Relaxed surfaces of Cs2HfO3 (Cmce)

Miller indices refer to the conventional cell with roughly a = 6.4 Å, b = 13.1 Å, c = 14.1 Å. A slab's termination, or an adsorbate's site, needn't be the most stable one. Unless it was free, the lattice is the bulk crystal's, which may come from another functional.

A (010) slab (16 Cs, 8 Hf and 24 O atoms), relaxed in r2SCAN:
48
Lattice="6.4454 0 0 0 14.284 0 0 0 27.7431" pbc="T T F"
Cs 3.223 8.934 8.285
Cs 0 12.492 8.285
O 0 9.168 8.826
O 3.223 12.258 8.826
Cs 3.223 0.921 9.085
Cs 0 6.221 9.085
O 0 0.808 9.651
O 3.223 6.334 9.651
O 1.611 3.571 10.244
O 4.834 3.571 10.244
Hf 0 2.444 10.637
Hf 3.223 4.698 10.637
Hf 0 9.606 10.675
Hf 3.223 11.82 10.675
O 1.611 10.713 11.092
O 4.834 10.713 11.092
O 0 8.003 11.711
O 3.223 13.423 11.711
Cs 3.223 8.127 12.27
Cs 0 13.299 12.27
O 0 2.014 12.497
O 3.223 5.128 12.497
Cs 3.223 1.931 13.114
Cs 0 5.211 13.114
Cs 0 9.073 14.629
Cs 3.223 12.353 14.629
O 3.223 9.156 15.246
O 0 12.27 15.246
Cs 0 0.985 15.473
Cs 3.223 6.157 15.473
O 3.223 0.861 16.032
O 0 6.281 16.032
O 1.611 3.571 16.651
O 4.834 3.571 16.651
Hf 3.223 2.464 17.068
Hf 0 4.678 17.068
Hf 3.223 9.586 17.106
Hf 0 11.84 17.106
O 1.611 10.713 17.499
O 4.834 10.713 17.499
O 3.223 7.95 18.092
O 0 13.476 18.092
Cs 0 8.063 18.658
Cs 3.223 13.363 18.658
O 3.223 2.026 18.917
O 0 5.116 18.917
Cs 0 1.792 19.459
Cs 3.223 5.35 19.459

A (001) slab (8 Cs, 4 Hf and 12 O atoms), relaxed in r2SCAN:
24
Lattice="6.4454 0 0 3.2227 6.423 0 0 0 28.8439" pbc="T T F"
Cs 6.445 1.409 8.233
O 3.223 2.053 8.298
O 3.223 5.165 9.255
Cs 6.445 5.803 9.341
Hf 3.223 3.301 9.721
O 1.612 2.899 10.847
O 4.833 2.899 10.847
Hf 6.445 3.264 11.965
O 6.445 5.106 12.477
Cs 3.223 5.674 12.563
Cs 3.223 1.645 13.388
O 6.445 2.139 13.507
O 3.223 4.284 15.337
Cs 6.445 4.778 15.456
Cs 6.445 0.749 16.281
O 3.223 1.317 16.367
Hf 3.223 3.159 16.879
O 4.835 3.524 17.997
O 8.056 3.524 17.997
Hf 6.445 3.122 19.123
Cs 3.223 0.62 19.503
O 6.445 1.258 19.588
O 6.445 4.37 20.545
Cs 3.223 5.014 20.611
